Relaxed structures from a DFT study of these cases:
- RuO4 adsorbed on a full inhibitor layer of acetylacetone (enol) (bound by Hacac + NH2* → C5H7O2* + NH3; 3.4 per nm²), less one molecule per cell, on amorphous Si3N4 with 4.3 NH2 and 4.3 NH per nm²
- the reaction [C5H7O2]* + RuO4 → [C5H7O2]O2RuO2* at a full inhibitor layer of acetylacetone (enol) (bound by Hacac + NH2* → C5H7O2* + NH3; 3.4 per nm²), less one molecule per cell, on amorphous Si3N4 with 4.3 NH2 and 4.3 NH per nm²
- the reaction RuO4 → RuO4* (in which the surface's Si-N bond parts) at a full inhibitor layer of acetylacetone (enol) (bound by Hacac + NH2* → C5H7O2* + NH3; 3.4 per nm²), less one molecule per cell, on amorphous Si3N4 with 4.3 NH2 and 4.3 NH per nm²
- the reaction RuO4 → RuO4* (in which the surface's Si-N bond parts) at a full inhibitor layer of acetylacetone (enol) (bound by Hacac + NH2* → C5H7O2* + NH3; 3.4 per nm²) on amorphous Si3N4 with 4.3 NH2 and 4.3 NH per nm²
- the reaction [C5H7O2]* + RuO4 → [C5H7O2]O2RuO2* at a full inhibitor layer of acetylacetone (enol) (bound by Hacac + NH2* → C5H7O2* + NH3; 3.4 per nm²) on amorphous Si3N4 with 4.3 NH2 and 4.3 NH per nm²
- RuO4 adsorbed on a full inhibitor layer of acetylacetone (enol) (bound by Hacac + NH2* → C5H7O2* + NH3; 3.4 per nm²) on amorphous Si3N4 with 4.3 NH2 and 4.3 NH per nm²

They can include metastable forms and reference structures, such as a clean host or a free molecule. Learned potentials proposed many of the starting structures, and made any amorphous part.

A slab (C15H43N43O10RuSi31), relaxed in r2SCAN+rVV10 with the first 39 atoms held:
143
Lattice="10.7284 0 0 0.5929 10.8538 0 0 0 25" pbc="T T F"
H 2.188 4.547 6
H 5.754 2.33 6.18
H 10.494 4.261 6.169
H 3.997 7.335 6.398
H 6.981 8.052 6.418
H 3.483 2.948 6.589
H 6.258 10.457 6.727
H 5.228 4.859 6.786
Si 1.007 4.577 6.898
H 1.956 8.568 7.009
H 10.335 1.802 7.179
N 3.734 6.919 7.282
Si 5.192 1.868 7.478
N 3.711 2.662 7.536
N 8.811 6.255 7.483
H 2.967 10.382 7.474
N 5.474 0.144 7.553
H 8.732 0.884 7.606
H 11.187 8.916 7.608
N 0.959 6.191 7.706
Si 7.428 7.49 7.714
N 8.138 0.096 7.828
Si 4.791 5.75 7.882
Si 2.231 7.385 7.867
N 10.335 8.554 8.019
N 1.193 3.546 8.275
Si 10.277 6.88 8.401
N 3.258 10.443 8.433
Si 10.619 2.415 8.501
N 6.178 6.616 8.522
Si 6.697 0.455 8.707
N 6.376 2.136 8.839
Si 2.889 3.427 8.774
Si 9.291 9.658 8.783
Si 8.696 4.95 8.914
N 7.897 8.588 8.904
N 9.094 3.269 8.985
N 3.942 4.813 9.137
N 2.371 7.853 9.543
Si 2.259 0.797 9.61
N 0.539 1.136 9.558
Si 3.485 9.262 9.632
Si 7.502 3.025 9.842
N 9.791 5.967 9.792
N 7.275 4.738 9.895
N 3.068 2.266 10
N 4.985 8.641 10.012
Si 6.644 8.919 10.039
Si 6.426 6.198 10.216
N 7.109 10.531 10.345
N 9.655 10.519 10.316
Si 3.931 5.095 10.825
N 3.424 10.567 10.797
Si 10.538 0.258 10.9
Si 1.962 7.075 11.109
N 7.048 7.587 11.091
N 5.012 6.293 11.238
N 2.311 5.344 11.318
N 7.803 2.447 11.458
Si 10.016 5.761 11.46
Si 8.433 10.341 11.509
Si 3.667 2.449 11.614
N 4.653 3.786 11.578
Si 4.702 7.953 11.622
N 0.976 9.682 11.629
N 11.104 7.058 11.745
N 10.509 4.122 11.813
N 3.037 7.991 12.141
N 4.745 1.264 12.228
Si 4.388 10.696 12.239
N 10.51 1.361 12.269
Si 9.443 2.765 12.299
Si 1.425 4.239 12.349
H 5.16 3.991 12.436
Si 10.649 8.572 12.434
N 8.967 8.866 12.365
Si 6.462 1.761 12.538
N 8.714 6.042 12.546
Si 7.919 7.529 12.529
N 2.227 2.714 12.589
N 5.286 9.277 12.6
N 7.401 0.385 12.903
Si 2.154 9.35 12.87
Si 1.293 1.376 13.211
H 8.558 5.359 13.279
N 2.959 10.83 13.3
H 5.219 9.032 13.595
H 7.816 10.653 13.709
N 6.214 2.883 13.796
H 3.686 6.077 13.753
N 9.072 3.164 13.929
O 1.217 4.877 13.901
O 6.985 7.632 13.921
N 0.872 8.787 13.885
H 7.013 3.406 14.131
H 3.816 4.339 14.062
H 9.742 3.741 14.436
H 8.807 2.39 14.526
H 5.503 2.723 14.493
C 3.514 5.295 14.496
H 0.989 8.108 14.627
O 0.843 1.636 14.789
C 2.073 5.234 14.854
H 9.503 0.113 14.958
O 4.357 8.254 15.016
H 9.315 8.677 14.967
H 3.521 1.64 15.077
H 9.242 6.925 15.138
C 7.35 7.898 15.18
O 7.321 5.138 15.334
H 4.133 5.501 15.366
C 8.804 7.864 15.486
C 1.584 1.231 15.854
C 9.387 0.239 16.037
C 2.93 1.859 15.973
H 2.824 2.945 16.048
O 10.072 4.961 16.116
C 1.656 5.532 16.117
C 4.993 8.228 16.073
H 9.338 1.309 16.245
C 6.438 8.168 16.16
H 9.065 10.606 16.375
H 9 7.977 16.549
C 1.123 0.326 16.74
C 0.332 5.432 16.692
H 3.463 1.494 16.849
H 2.435 5.865 16.789
C 11.159 10.486 16.753
Ru 7.192 4.572 16.918
O 8.041 3.127 17.097
H 6.86 8.292 17.15
O 5.555 4.244 17.195
H 3.191 8.391 17.227
C 4.257 8.242 17.39
O 11.037 9.448 17.397
H 1.801 0.021 17.527
H 4.423 7.293 17.913
O 7.704 5.739 18.02
H 4.649 9.024 18.045
C 10.948 5.972 18.094
H 10.994 7.066 18.053
H 10.008 5.672 18.548
H 1.059 5.642 18.708

A slab (C15H43N43O6Si31), relaxed in r2SCAN+rVV10 with the first 39 atoms held:
138
Lattice="10.7284 0 0 0.5929 10.8538 0 0 0 27.5" pbc="T T F"
H 2.188 4.547 6
H 5.754 2.33 6.18
H 10.494 4.261 6.169
H 3.997 7.335 6.398
H 6.981 8.052 6.417
H 3.483 2.948 6.589
H 6.258 10.457 6.727
H 5.228 4.859 6.786
Si 1.007 4.577 6.898
H 1.956 8.568 7.009
H 10.335 1.802 7.178
N 3.734 6.919 7.282
Si 5.192 1.868 7.478
N 3.711 2.662 7.536
N 8.811 6.255 7.483
H 2.967 10.382 7.474
N 5.474 0.144 7.553
H 8.732 0.884 7.605
H 11.187 8.916 7.608
N 0.959 6.191 7.706
Si 7.428 7.49 7.714
N 8.138 0.096 7.828
Si 4.791 5.75 7.882
Si 2.231 7.385 7.867
N 10.335 8.554 8.019
N 1.193 3.546 8.275
Si 10.277 6.88 8.401
N 3.258 10.443 8.433
Si 10.619 2.415 8.501
N 6.178 6.616 8.522
Si 6.697 0.455 8.707
N 6.376 2.136 8.839
Si 2.889 3.427 8.774
Si 9.291 9.658 8.783
Si 8.696 4.95 8.914
N 7.897 8.588 8.904
N 9.094 3.269 8.985
N 3.942 4.813 9.137
N 2.371 7.853 9.543
Si 2.258 0.797 9.61
N 0.536 1.133 9.556
Si 3.485 9.263 9.632
Si 7.501 3.026 9.841
N 9.794 5.966 9.79
N 7.275 4.738 9.894
N 3.066 2.266 10.001
N 4.985 8.641 10.012
Si 6.645 8.918 10.039
Si 6.426 6.198 10.215
N 7.106 10.53 10.346
N 9.652 10.51 10.321
Si 3.931 5.097 10.825
N 3.423 10.567 10.799
Si 10.535 0.257 10.901
Si 1.961 7.077 11.11
N 7.052 7.585 11.087
N 5.013 6.294 11.239
N 2.312 5.347 11.315
N 7.802 2.449 11.454
Si 10.023 5.759 11.456
Si 8.427 10.341 11.515
Si 3.666 2.449 11.617
N 4.651 3.787 11.58
Si 4.7 7.954 11.622
N 0.972 9.683 11.637
N 11.102 7.062 11.743
N 10.517 4.122 11.81
N 3.036 7.993 12.141
N 4.747 1.268 12.235
Si 4.391 10.698 12.241
N 10.507 1.362 12.263
Si 9.444 2.77 12.296
H 5.156 3.992 12.439
Si 1.431 4.24 12.35
Si 10.645 8.572 12.441
N 8.957 8.864 12.386
Si 6.465 1.775 12.544
N 8.717 6.034 12.538
Si 7.915 7.516 12.53
N 2.228 2.712 12.592
N 5.289 9.276 12.6
N 7.4 0.393 12.906
Si 2.153 9.35 12.875
Si 1.289 1.374 13.206
H 8.564 5.332 13.254
N 2.959 10.83 13.302
H 5.22 9.031 13.595
H 7.819 10.663 13.713
N 6.214 2.907 13.803
H 3.702 6.086 13.764
N 9.053 3.182 13.913
O 1.239 4.881 13.896
O 6.959 7.566 13.914
N 0.872 8.782 13.891
H 3.844 4.351 14.085
H 7.026 3.391 14.168
H 9.735 3.73 14.438
H 8.772 2.405 14.497
H 5.517 2.706 14.503
C 3.53 5.307 14.511
H 0.994 8.101 14.629
O 0.814 1.623 14.78
H 9.481 0.096 14.919
C 2.087 5.233 14.86
O 4.333 8.268 15.006
H 9.301 8.472 14.996
H 3.482 1.647 15.1
H 9.166 6.722 15.179
C 7.308 7.764 15.192
H 4.14 5.525 15.384
C 8.756 7.677 15.514
C 1.539 1.215 15.853
C 9.339 0.201 15.997
C 2.881 1.849 15.992
O 10.11 4.808 16.028
H 2.76 2.933 16.075
C 1.645 5.515 16.116
C 4.955 8.184 16.067
H 9.264 1.269 16.216
C 6.391 8.021 16.169
H 9.023 10.539 16.307
C 0.3 5.36 16.634
H 8.944 7.793 16.578
C 1.068 0.31 16.733
C 11.108 10.461 16.73
H 2.394 5.876 16.81
H 3.407 1.476 16.869
H 6.804 8.092 17.168
H 3.147 8.428 17.198
C 4.207 8.253 17.377
O 10.984 9.425 17.377
H 1.737 0.008 17.53
H 4.343 7.322 17.936
C 10.802 5.923 18.016
H 10.977 7.003 18.008
H 4.613 9.049 18.006
H 9.786 5.713 18.341
H 0.784 5.49 18.725

A slab (C15H43N43O6Si31), relaxed in r2SCAN+rVV10 with the first 39 atoms held:
138
Lattice="10.7284 0 0 0.5929 10.8538 0 0 0 27.5" pbc="T T F"
H 2.188 4.547 6
H 5.754 2.33 6.18
H 10.494 4.261 6.169
H 3.997 7.335 6.398
H 6.981 8.052 6.417
H 3.483 2.948 6.589
H 6.258 10.457 6.727
H 5.228 4.859 6.786
Si 1.007 4.577 6.898
H 1.956 8.568 7.009
H 10.335 1.802 7.178
N 3.734 6.919 7.282
Si 5.192 1.868 7.478
N 3.711 2.662 7.536
N 8.811 6.255 7.483
H 2.967 10.382 7.474
N 5.474 0.144 7.553
H 8.732 0.884 7.605
H 11.187 8.916 7.608
N 0.959 6.191 7.706
Si 7.428 7.49 7.714
N 8.138 0.096 7.828
Si 4.791 5.75 7.882
Si 2.231 7.385 7.867
N 10.335 8.554 8.019
N 1.193 3.546 8.275
Si 10.277 6.88 8.401
N 3.258 10.443 8.433
Si 10.619 2.415 8.501
N 6.178 6.616 8.522
Si 6.697 0.455 8.707
N 6.376 2.136 8.839
Si 2.889 3.427 8.774
Si 9.291 9.658 8.783
Si 8.696 4.95 8.914
N 7.897 8.588 8.904
N 9.094 3.269 8.985
N 3.942 4.813 9.137
N 2.371 7.853 9.543
Si 2.258 0.797 9.61
N 0.536 1.132 9.556
Si 3.485 9.263 9.633
Si 7.502 3.026 9.841
N 9.793 5.966 9.79
N 7.275 4.738 9.894
N 3.066 2.266 10.001
N 4.986 8.641 10.012
Si 6.645 8.918 10.039
Si 6.426 6.198 10.215
N 7.106 10.531 10.346
N 9.653 10.51 10.321
Si 3.932 5.097 10.825
N 3.423 10.568 10.799
Si 10.535 0.257 10.901
Si 1.962 7.077 11.11
N 7.052 7.585 11.088
N 5.013 6.293 11.239
N 2.312 5.347 11.315
N 7.802 2.449 11.454
Si 10.023 5.759 11.456
Si 8.427 10.341 11.515
Si 3.667 2.449 11.617
N 4.652 3.787 11.579
Si 4.702 7.954 11.622
N 0.973 9.682 11.637
N 11.102 7.062 11.743
N 10.517 4.122 11.81
N 3.037 7.992 12.142
N 4.748 1.268 12.235
Si 4.391 10.698 12.242
N 10.508 1.362 12.264
Si 9.445 2.77 12.296
H 5.155 3.992 12.44
Si 1.431 4.24 12.351
Si 10.645 8.572 12.441
N 8.958 8.864 12.387
Si 6.465 1.775 12.544
N 8.718 6.034 12.539
Si 7.916 7.517 12.53
N 2.228 2.712 12.593
N 5.29 9.277 12.6
N 7.401 0.393 12.907
Si 2.153 9.349 12.875
Si 1.289 1.374 13.207
H 8.562 5.331 13.253
N 2.959 10.83 13.302
H 5.221 9.031 13.595
H 7.82 10.662 13.713
N 6.214 2.908 13.803
H 3.699 6.091 13.766
N 9.053 3.182 13.913
O 1.239 4.88 13.896
O 6.961 7.567 13.915
N 0.872 8.781 13.891
H 3.846 4.356 14.084
H 7.027 3.392 14.168
H 9.736 3.73 14.439
H 8.771 2.405 14.497
H 5.517 2.707 14.503
C 3.529 5.311 14.511
H 0.993 8.101 14.63
O 0.816 1.621 14.781
H 9.483 0.094 14.92
C 2.087 5.234 14.861
O 4.337 8.273 15.009
H 9.305 8.469 14.995
H 3.482 1.648 15.097
H 9.167 6.719 15.181
C 7.311 7.764 15.193
H 4.139 5.53 15.384
C 8.759 7.676 15.514
C 1.541 1.214 15.853
C 9.341 0.2 15.999
C 2.883 1.847 15.992
O 10.111 4.805 16.031
H 2.762 2.931 16.079
C 1.646 5.514 16.117
C 4.959 8.185 16.069
H 9.266 1.268 16.217
C 6.395 8.023 16.171
H 9.024 10.539 16.308
C 0.301 5.357 16.636
H 8.948 7.794 16.578
C 1.069 0.308 16.734
C 11.109 10.462 16.733
H 2.394 5.876 16.811
H 3.411 1.471 16.866
H 6.808 8.092 17.169
H 3.151 8.426 17.202
C 4.211 8.252 17.38
O 10.984 9.426 17.381
H 1.739 0.006 17.53
H 4.349 7.321 17.937
C 10.804 5.921 18.018
H 10.984 7.001 18.011
H 4.618 9.048 18.01
H 9.786 5.715 18.342
H 0.783 5.483 18.728

A slab (C15H43N43O10RuSi31), relaxed in r2SCAN+rVV10 with the first 39 atoms held:
143
Lattice="10.7284 0 0 0.5929 10.8538 0 0 0 25" pbc="T T F"
H 2.188 4.547 6
H 5.754 2.33 6.18
H 10.494 4.261 6.169
H 3.997 7.335 6.398
H 6.981 8.052 6.418
H 3.483 2.948 6.589
H 6.258 10.457 6.727
H 5.228 4.859 6.786
Si 1.007 4.577 6.898
H 1.956 8.568 7.009
H 10.335 1.802 7.179
N 3.734 6.919 7.282
Si 5.192 1.868 7.478
N 3.711 2.662 7.536
N 8.811 6.255 7.483
H 2.967 10.382 7.474
N 5.474 0.144 7.553
H 8.732 0.884 7.606
H 11.187 8.916 7.608
N 0.959 6.191 7.706
Si 7.428 7.49 7.714
N 8.138 0.096 7.828
Si 4.791 5.75 7.882
Si 2.231 7.385 7.867
N 10.335 8.554 8.019
N 1.193 3.546 8.275
Si 10.277 6.88 8.401
N 3.258 10.443 8.433
Si 10.619 2.415 8.501
N 6.178 6.616 8.522
Si 6.697 0.455 8.707
N 6.376 2.136 8.839
Si 2.889 3.427 8.774
Si 9.291 9.658 8.783
Si 8.696 4.95 8.914
N 7.897 8.588 8.904
N 9.094 3.269 8.985
N 3.942 4.813 9.137
N 2.371 7.853 9.543
Si 2.264 0.794 9.615
N 0.543 1.139 9.557
Si 3.488 9.26 9.63
Si 7.498 3.026 9.843
N 9.795 5.969 9.785
N 7.277 4.742 9.896
N 3.07 2.264 10.001
N 4.984 8.625 9.99
Si 6.638 8.929 10.034
Si 6.426 6.2 10.218
N 7.106 10.536 10.34
N 9.649 10.533 10.311
Si 3.933 5.085 10.824
N 3.437 10.561 10.804
Si 10.531 0.271 10.894
Si 1.973 7.071 11.106
N 7.005 7.61 11.123
N 5.014 6.277 11.239
N 2.317 5.343 11.319
Si 10.03 5.756 11.446
N 7.796 2.452 11.458
Si 8.43 10.347 11.507
Si 3.668 2.445 11.619
N 4.657 3.778 11.575
Si 4.736 7.94 11.61
N 0.977 9.685 11.6
N 0.386 7.055 11.744
N 10.521 4.118 11.791
N 3.056 7.998 12.13
N 4.747 1.269 12.245
N 10.501 1.365 12.267
Si 9.438 2.777 12.29
Si 1.426 4.234 12.346
N 8.979 8.859 12.338
Si 4.39 10.708 12.259
H 5.163 3.979 12.435
Si 10.656 8.575 12.416
N 8.711 6.026 12.505
Si 7.938 7.522 12.534
Si 6.465 1.772 12.555
N 2.227 2.71 12.591
N 5.271 9.279 12.579
Si 2.155 9.364 12.829
N 7.382 0.376 12.899
Si 1.284 1.382 13.215
H 8.509 5.291 13.178
N 2.949 10.832 13.303
H 5.798 9.218 13.434
H 3.576 6.191 13.693
H 7.823 10.68 13.736
N 6.198 2.9 13.813
N 9.037 3.243 13.886
O 1.215 4.858 13.898
N 0.886 8.797 13.862
H 3.873 4.475 13.966
O 7.092 7.669 13.972
H 6.959 3.467 14.163
H 9.764 3.705 14.436
C 3.502 5.39 14.433
H 8.647 2.517 14.472
H 5.51 2.672 14.516
H 0.991 8.113 14.6
H 9.396 0.308 14.784
O 0.811 1.638 14.781
C 2.09 5.188 14.851
H 9.455 6.435 14.853
H 9.481 8.207 15.149
H 3.481 1.382 15.258
H 4.133 5.61 15.289
C 7.529 7.347 15.259
O 6.122 10.233 15.287
C 9.031 7.254 15.429
O 6.932 6.056 15.539
H 4.308 7.777 15.558
H 3.73 9.465 15.711
C 9.203 0.405 15.855
C 1.458 1.171 15.881
C 5.841 9.199 15.863
H 9.216 1.47 16.096
C 2.835 1.703 16.082
H 2.805 2.797 16.086
C 1.718 5.333 16.15
C 4.443 8.73 16.082
H 8.821 10.833 16.092
O 10.247 4.436 16.175
C 6.996 8.331 16.34
H 9.258 7.089 16.484
H 7.806 9.011 16.621
C 10.864 10.549 16.639
C 0.879 0.286 16.72
C 0.443 4.996 16.76
H 2.498 5.667 16.822
H 3.264 1.353 17.019
H 4.274 8.519 17.141
Ru 6.48 5.73 17.322
O 10.609 9.517 17.252
O 4.836 5.37 17.449
O 6.684 7.581 17.509
H 2.071 10.781 17.549
O 7.704 4.89 18.087
C 0.315 5.375 18.215
H 11.012 6.467 18.298
H 10.136 4.951 18.636
H 1.19 5.045 18.78

A slab (C15H43N43O10RuSi31), relaxed in r2SCAN+rVV10 with the first 39 atoms held:
143
Lattice="10.7284 0 0 0.5929 10.8538 0 0 0 25" pbc="T T F"
H 2.188 4.547 6
H 5.754 2.33 6.18
H 10.494 4.261 6.169
H 3.997 7.335 6.398
H 6.981 8.052 6.418
H 3.483 2.948 6.589
H 6.258 10.457 6.727
H 5.228 4.859 6.786
Si 1.007 4.577 6.898
H 1.956 8.568 7.009
H 10.335 1.802 7.179
N 3.734 6.919 7.282
Si 5.192 1.868 7.478
N 3.711 2.662 7.536
N 8.811 6.255 7.483
H 2.967 10.382 7.474
N 5.474 0.144 7.553
H 8.732 0.884 7.606
H 11.187 8.916 7.608
N 0.959 6.191 7.706
Si 7.428 7.49 7.714
N 8.138 0.096 7.828
Si 4.791 5.75 7.882
Si 2.231 7.385 7.867
N 10.335 8.554 8.019
N 1.193 3.546 8.275
Si 10.277 6.88 8.401
N 3.258 10.443 8.433
Si 10.619 2.415 8.501
N 6.178 6.616 8.522
Si 6.697 0.455 8.707
N 6.376 2.136 8.839
Si 2.889 3.427 8.774
Si 9.291 9.658 8.783
Si 8.696 4.95 8.914
N 7.897 8.588 8.904
N 9.094 3.269 8.985
N 3.942 4.813 9.137
N 2.371 7.853 9.543
Si 2.262 0.794 9.615
N 0.54 1.136 9.555
Si 3.488 9.26 9.63
Si 7.501 3.025 9.843
N 9.795 5.969 9.787
N 7.276 4.74 9.894
N 3.068 2.265 10.004
N 4.984 8.627 9.99
Si 6.637 8.927 10.031
Si 6.421 6.196 10.215
N 7.103 10.535 10.342
N 9.644 10.525 10.315
Si 3.93 5.088 10.824
N 3.435 10.561 10.804
Si 10.527 0.269 10.891
Si 1.972 7.08 11.106
N 7.003 7.605 11.116
N 5.01 6.281 11.236
N 2.315 5.351 11.319
Si 10.036 5.755 11.448
N 7.804 2.448 11.455
Si 8.425 10.34 11.512
Si 3.667 2.45 11.622
N 4.651 3.784 11.579
Si 4.739 7.944 11.612
N 0.97 9.683 11.598
N 0.386 7.06 11.747
N 10.526 4.118 11.798
N 3.056 8.01 12.127
N 4.748 1.273 12.247
N 10.503 1.363 12.262
Si 9.444 2.775 12.294
Si 4.388 10.713 12.257
H 5.162 3.981 12.439
Si 1.432 4.243 12.351
Si 10.646 8.578 12.421
N 8.962 8.851 12.351
N 8.721 6.019 12.509
Si 7.924 7.5 12.53
Si 6.469 1.774 12.551
N 2.228 2.718 12.595
N 5.266 9.284 12.589
Si 2.15 9.373 12.827
N 7.382 0.375 12.903
Si 1.28 1.39 13.21
H 8.55 5.322 13.228
N 2.945 10.843 13.3
H 5.851 9.244 13.407
H 3.546 6.237 13.588
H 7.835 10.685 13.745
N 6.226 2.927 13.784
N 9.061 3.209 13.905
O 1.225 4.882 13.898
O 7.021 7.544 13.941
N 0.881 8.815 13.863
H 7.029 3.456 14.102
H 3.913 4.58 14.086
H 9.751 3.746 14.433
C 3.487 5.53 14.417
H 8.74 2.456 14.499
H 5.563 2.738 14.521
H 0.977 8.158 14.626
O 0.799 1.651 14.775
C 2.072 5.331 14.823
H 9.61 7.07 14.751
H 9.425 0.223 14.949
H 9.113 8.748 15.128
H 3.491 1.609 15.151
C 7.536 7.289 15.225
H 4.081 5.891 15.252
H 3.983 8.076 15.297
O 7.503 5.856 15.426
C 8.984 7.698 15.386
O 6.33 10.037 15.371
H 3.796 9.825 15.599
C 5.771 9.059 15.829
C 1.51 1.283 15.871
C 4.294 8.916 15.927
C 9.29 0.348 16.027
C 2.86 1.901 15.998
H 2.768 2.991 15.979
O 10.189 4.718 16.134
C 1.663 5.605 16.091
H 9.253 1.421 16.229
C 6.65 7.919 16.328
H 8.954 10.727 16.34
O 5.391 4.106 16.385
H 9.301 7.557 16.418
C 0.366 5.337 16.689
H 2.416 6.027 16.746
C 1.014 0.411 16.773
C 11.041 10.581 16.763
H 3.352 1.604 16.921
Ru 6.586 5.179 16.9
H 4.002 8.648 16.946
O 5.89 6.917 17.006
H 7.318 8.371 17.072
O 10.896 9.542 17.4
H 1.664 0.124 17.591
C 10.923 5.871 18.09
H 11.024 6.962 18.087
O 7.629 4.899 18.173
H 9.951 5.585 18.484
H 0.985 5.486 18.739
